Relaxed structures: P63/mmc LiNbO2(0001) on I41/amd TiO2(101)

8 cells of LiNbO2(0001) on 3 of TiO2(101), with [4-510] along [1-3-1]; the film is strained by +2.1% and −2.0% in the plane and +0.1% along its normal. The learned potential PET-MAD placed the film on the substrate, for up to three pairs of terminations. DFT then relaxed up to 6 Å on each side of the interface, with the rest of the substrate held and the rest of the film rigid, and the same atoms of each slab alone.

The interface (32 Li, 32 Nb, 136 O and 36 Ti atoms), relaxed in r2SCAN+rVV10:
236
Lattice="-5.678 -5.1208 0 5.678 -5.1208 0 0 0 56" pbc="T T F"
O -0.004 -9.292 7.262
O -1.897 -4.171 7.262
O 1.888 -4.171 7.262
O -1.895 -7.179 7.895
O 1.89 -7.179 7.895
O -0.002 -2.058 7.895
Ti -0.004 -7.681 8.117
Ti -1.896 -2.56 8.117
Ti 1.889 -2.56 8.117
O -3.788 -5.726 8.666
O -0.003 -5.726 8.666
O 3.782 -5.726 8.666
Ti -1.901 -5.349 8.684
Ti 1.884 -5.349 8.684
Ti -0.009 -0.228 8.684
O -0.002 -8.616 9.626
O -1.895 -3.495 9.626
O 1.891 -3.495 9.626
O -1.894 -5.74 10.723
O 1.891 -5.74 10.723
O -0.001 -0.619 10.723
Ti 0.004 -9.104 11.52
Ti -1.888 -3.983 11.52
Ti 1.897 -3.983 11.52
O -3.785 -3.581 11.647
O 0 -3.581 11.647
O 3.785 -3.581 11.647
O 0 -7.223 12.202
O -1.893 -2.102 12.202
O 1.893 -2.102 12.202
Ti -1.893 -6.856 12.348
Ti 1.893 -6.856 12.348
Ti 0 -1.735 12.348
O 0 -10.133 13.081
O -1.893 -5.012 13.081
O 1.893 -5.012 13.081
O -1.893 -7.189 14.252
O 1.893 -7.189 14.252
O 0 -2.068 14.252
Ti -1.893 -5.345 14.986
Ti 1.893 -5.345 14.986
Ti 0 -0.224 14.986
O -3.785 -4.978 15.132
O 0 -4.978 15.132
O 3.785 -4.978 15.132
O 0 -8.622 15.719
O -1.893 -3.501 15.719
O 1.893 -3.501 15.719
Ti -1.893 -8.255 15.865
Ti 1.893 -8.255 15.865
Ti 0 -3.134 15.865
O -1.893 -6.411 16.599
O 1.893 -6.411 16.599
O 0 -1.291 16.599
O -3.785 -3.467 17.77
O 0 -3.467 17.77
O 3.785 -3.467 17.77
Ti -1.893 -6.744 18.503
Ti 1.893 -6.744 18.503
Ti 0 -1.623 18.503
O -3.785 -6.377 18.649
O 0 -6.377 18.649
O 3.785 -6.377 18.649
O 0 -10.021 19.236
O -1.893 -4.9 19.236
O 1.893 -4.9 19.236
Ti -3.785 -4.533 19.383
Ti 0 -4.533 19.383
Ti 3.785 -4.533 19.383
O -1.893 -7.81 20.116
O 1.893 -7.81 20.116
O 0 -2.69 20.116
O -3.785 -4.866 21.287
O 0 -4.866 21.287
O 3.785 -4.866 21.287
Ti -1.893 -8.143 22.02
Ti 1.893 -8.143 22.02
Ti 0 -3.022 22.02
O -0.001 -7.803 22.182
O -1.893 -2.687 22.176
O 1.893 -2.683 22.183
O -1.893 -6.31 22.749
O 1.892 -6.307 22.724
O 0 -1.186 22.726
Ti -3.787 -5.928 22.822
Ti 0.001 -5.928 22.822
Ti 3.785 -5.933 22.814
O -3.784 -4.147 23.684
O -0.004 -4.147 23.683
O 3.785 -4.15 23.674
O 3.782 -6.414 24.729
O -3.815 -6.396 24.759
O 0.029 -6.397 24.757
Ti -3.782 -4.508 25.584
Ti -0.009 -4.508 25.583
Ti 3.783 -4.506 25.575
O 0.01 -9.313 25.793
O -1.896 -4.172 25.761
O 1.879 -4.195 25.794
Ti -1.895 -2.203 26.249
Ti 0.001 -7.333 26.266
Ti 1.887 -2.214 26.267
O -1.895 -7.837 26.404
O 1.889 -7.823 26.442
O -0.001 -2.704 26.439
O -0.122 -5.73 27.147
O 3.791 -5.71 27.078
O -3.68 -5.731 27.152
Li -1.924 -5.478 28.394
Li -4.749 -5.301 28.644
Li 0.884 -5.292 28.661
Li 3.742 -5.245 28.785
O -0.504 -9.549 29.732
O -0.521 -4.43 29.75
O 2.312 -4.428 29.731
O -1.935 -6.917 29.783
O 0.906 -6.915 29.794
O -3.353 -4.429 29.751
O -1.936 -1.796 29.802
O 0.9 -1.794 29.793
Nb 0.906 -8.637 31.014
Nb -1.936 -3.521 31.009
Nb 0.9 -3.515 31.014
Nb 3.742 -3.514 31.012
Nb -3.353 -6.09 31.059
Nb -0.519 -6.09 31.06
Nb 2.321 -6.094 31.071
Nb -0.515 -0.973 31.07
O -0.516 -9.493 32.347
O -3.354 -4.375 32.347
O -0.518 -4.374 32.347
O 2.322 -4.372 32.347
O -1.936 -6.958 32.365
O 0.899 -6.958 32.37
O -1.936 -1.84 32.372
O 0.907 -1.837 32.369
Li -0.516 -7.785 33.622
Li 2.323 -7.786 33.624
Li -4.774 -5.203 33.63
Li -1.937 -5.202 33.629
Li 0.901 -5.203 33.63
Li 3.742 -5.202 33.632
Li -0.518 -2.665 33.624
Li 2.321 -2.664 33.622
O 0.902 -8.593 34.906
O -3.356 -6.033 34.906
O -0.517 -6.033 34.906
O 2.322 -6.033 34.906
O -1.936 -3.472 34.906
O 0.903 -3.472 34.906
O 3.741 -3.472 34.906
O -0.517 -0.912 34.906
Nb -0.517 -9.455 36.23
Nb -1.936 -6.895 36.23
Nb 0.903 -6.895 36.23
Nb -3.356 -4.334 36.23
Nb -0.517 -4.334 36.23
Nb 2.322 -4.334 36.23
Nb -1.936 -1.774 36.23
Nb 0.903 -1.774 36.23
O 0.903 -8.596 37.555
O -3.356 -6.036 37.555
O -0.517 -6.036 37.555
O 2.322 -6.036 37.555
O -1.936 -3.475 37.555
O 0.903 -3.475 37.555
O 3.742 -3.475 37.555
O -0.517 -0.915 37.555
Li -0.515 -7.756 38.824
Li 2.324 -7.756 38.824
Li -4.774 -5.196 38.824
Li -1.935 -5.196 38.824
Li 0.904 -5.196 38.824
Li 3.743 -5.196 38.824
Li -0.515 -2.636 38.824
Li 2.324 -2.636 38.824
O -0.513 -9.478 40.098
O -1.932 -6.918 40.098
O 0.907 -6.918 40.098
O -3.352 -4.357 40.098
O -0.513 -4.357 40.098
O 2.326 -4.357 40.098
O -1.932 -1.797 40.098
O 0.907 -1.797 40.098
Nb 0.906 -8.616 41.421
Nb -3.352 -6.056 41.421
Nb -0.513 -6.056 41.421
Nb 2.326 -6.056 41.421
Nb -1.933 -3.495 41.421
Nb 0.906 -3.495 41.421
Nb 3.745 -3.495 41.421
Nb -0.513 -0.935 41.421
O -0.513 -9.476 42.744
O -1.933 -6.915 42.744
O 0.906 -6.915 42.744
O -3.352 -4.355 42.744
O -0.513 -4.355 42.744
O 2.326 -4.355 42.744
O -1.933 -1.794 42.744
O 0.906 -1.794 42.744
Li -0.509 -7.759 44.008
Li 2.33 -7.759 44.008
Li -4.77 -5.171 44.018
Li -1.931 -5.171 44.018
Li 0.908 -5.171 44.018
Li 3.747 -5.171 44.018
Li -0.509 -2.638 44.008
Li 2.33 -2.638 44.008
O -3.355 -5.997 45.248
O -0.516 -5.998 45.248
O 2.323 -5.997 45.248
O -0.516 -0.877 45.248
O 0.904 -8.6 45.285
O -1.935 -3.479 45.285
O 0.904 -3.479 45.285
O 3.743 -3.479 45.285
Nb -0.515 -9.456 46.629
Nb -1.934 -6.869 46.554
Nb 0.905 -6.869 46.554
Nb -3.354 -4.335 46.629
Nb -0.515 -4.335 46.629
Nb 2.324 -4.335 46.629
Nb -1.934 -1.749 46.554
Nb 0.905 -1.749 46.554
O 0.905 -8.547 47.947
O -3.354 -6.051 47.871
O -0.515 -6.051 47.871
O 2.324 -6.051 47.871
O -1.934 -3.426 47.947
O 0.905 -3.426 47.947
O 3.744 -3.426 47.947
O -0.515 -0.93 47.871
Li -0.513 -7.663 48.776
Li 2.325 -7.663 48.776
Li -0.513 -2.542 48.776
Li 2.325 -2.542 48.776

The strained slab of P63/mmc LiNbO2(0001) alone (32 Li, 32 Nb and 64 O atoms), relaxed in r2SCAN+rVV10:
128
Lattice="-5.678 -5.1208 0 5.678 -5.1208 0 0 0 33.6" pbc="T T F"
Li -4.78 -5.287 6.799
Li -1.941 -5.287 6.799
Li 0.898 -5.287 6.799
Li 3.737 -5.287 6.799
O -0.521 -9.553 7.663
O -1.941 -6.908 7.737
O 0.898 -6.908 7.737
O -3.36 -4.433 7.663
O -0.521 -4.433 7.663
O 2.318 -4.433 7.663
O -1.941 -1.787 7.737
O 0.898 -1.787 7.737
Nb 0.898 -8.64 8.987
Nb -3.36 -6.1 9.049
Nb -0.521 -6.1 9.049
Nb 2.318 -6.1 9.049
Nb -1.941 -3.519 8.987
Nb 0.898 -3.519 8.987
Nb 3.737 -3.519 8.987
Nb -0.521 -0.979 9.049
O -0.521 -9.489 10.327
O -3.36 -4.369 10.327
O -0.521 -4.369 10.327
O 2.318 -4.369 10.327
O -1.941 -6.964 10.355
O 0.898 -6.964 10.355
O -1.941 -1.843 10.355
O 0.898 -1.844 10.355
Li -0.522 -7.788 11.613
Li 2.317 -7.788 11.613
Li -4.781 -5.203 11.621
Li -1.942 -5.203 11.621
Li 0.897 -5.203 11.621
Li 3.736 -5.203 11.621
Li -0.522 -2.667 11.613
Li 2.317 -2.667 11.613
O 0.896 -8.604 12.881
O -3.363 -6.044 12.881
O -0.523 -6.044 12.881
O 2.315 -6.044 12.881
O -1.943 -3.484 12.881
O 0.896 -3.484 12.881
O 3.735 -3.484 12.881
O -0.523 -0.923 12.881
Nb -0.523 -9.466 14.206
Nb -1.943 -6.906 14.206
Nb 0.896 -6.906 14.206
Nb -3.362 -4.346 14.206
Nb -0.523 -4.346 14.206
Nb 2.316 -4.346 14.206
Nb -1.943 -1.785 14.206
Nb 0.896 -1.785 14.206
O 0.896 -8.607 15.531
O -3.362 -6.047 15.531
O -0.523 -6.047 15.531
O 2.316 -6.047 15.531
O -1.943 -3.486 15.531
O 0.896 -3.486 15.531
O 3.735 -3.486 15.531
O -0.523 -0.926 15.531
Li -0.522 -7.768 16.8
Li 2.317 -7.768 16.8
Li -4.78 -5.207 16.8
Li -1.941 -5.207 16.8
Li 0.898 -5.207 16.8
Li 3.737 -5.207 16.8
Li -0.522 -2.647 16.8
Li 2.317 -2.647 16.8
O -0.519 -9.489 18.073
O -1.939 -6.929 18.073
O 0.9 -6.929 18.073
O -3.358 -4.368 18.073
O -0.519 -4.368 18.073
O 2.32 -4.368 18.073
O -1.939 -1.808 18.073
O 0.9 -1.808 18.073
Nb 0.9 -8.627 19.396
Nb -3.359 -6.067 19.396
Nb -0.52 -6.067 19.396
Nb 2.319 -6.067 19.396
Nb -1.939 -3.506 19.396
Nb 0.9 -3.506 19.396
Nb 3.739 -3.506 19.396
Nb -0.52 -0.946 19.396
O -0.52 -9.487 20.719
O -1.939 -6.926 20.719
O 0.9 -6.926 20.719
O -3.359 -4.366 20.719
O -0.52 -4.366 20.719
O 2.319 -4.366 20.719
O -1.939 -1.806 20.719
O 0.9 -1.806 20.719
Li -0.516 -7.77 21.984
Li 2.323 -7.77 21.984
Li -4.777 -5.182 21.994
Li -1.938 -5.182 21.994
Li 0.901 -5.182 21.994
Li 3.74 -5.182 21.994
Li -0.516 -2.649 21.984
Li 2.323 -2.649 21.984
O -3.361 -6.009 23.223
O -0.522 -6.009 23.223
O 2.317 -6.009 23.223
O -0.522 -0.888 23.223
O 0.898 -8.611 23.261
O -1.941 -3.49 23.261
O 0.898 -3.49 23.261
O 3.737 -3.49 23.261
Nb -1.941 -6.881 24.53
Nb 0.898 -6.881 24.53
Nb -1.941 -1.76 24.53
Nb 0.898 -1.76 24.53
Nb -0.522 -9.467 24.604
Nb -3.361 -4.347 24.604
Nb -0.522 -4.347 24.604
Nb 2.317 -4.347 24.604
O -3.361 -6.062 25.847
O -0.522 -6.062 25.847
O 2.317 -6.062 25.847
O -0.522 -0.941 25.847
O 0.899 -8.558 25.923
O -1.94 -3.437 25.923
O 0.899 -3.437 25.923
O 3.738 -3.437 25.923
Li -0.52 -7.674 26.751
Li 2.319 -7.674 26.751
Li -0.52 -2.553 26.751
Li 2.319 -2.553 26.751
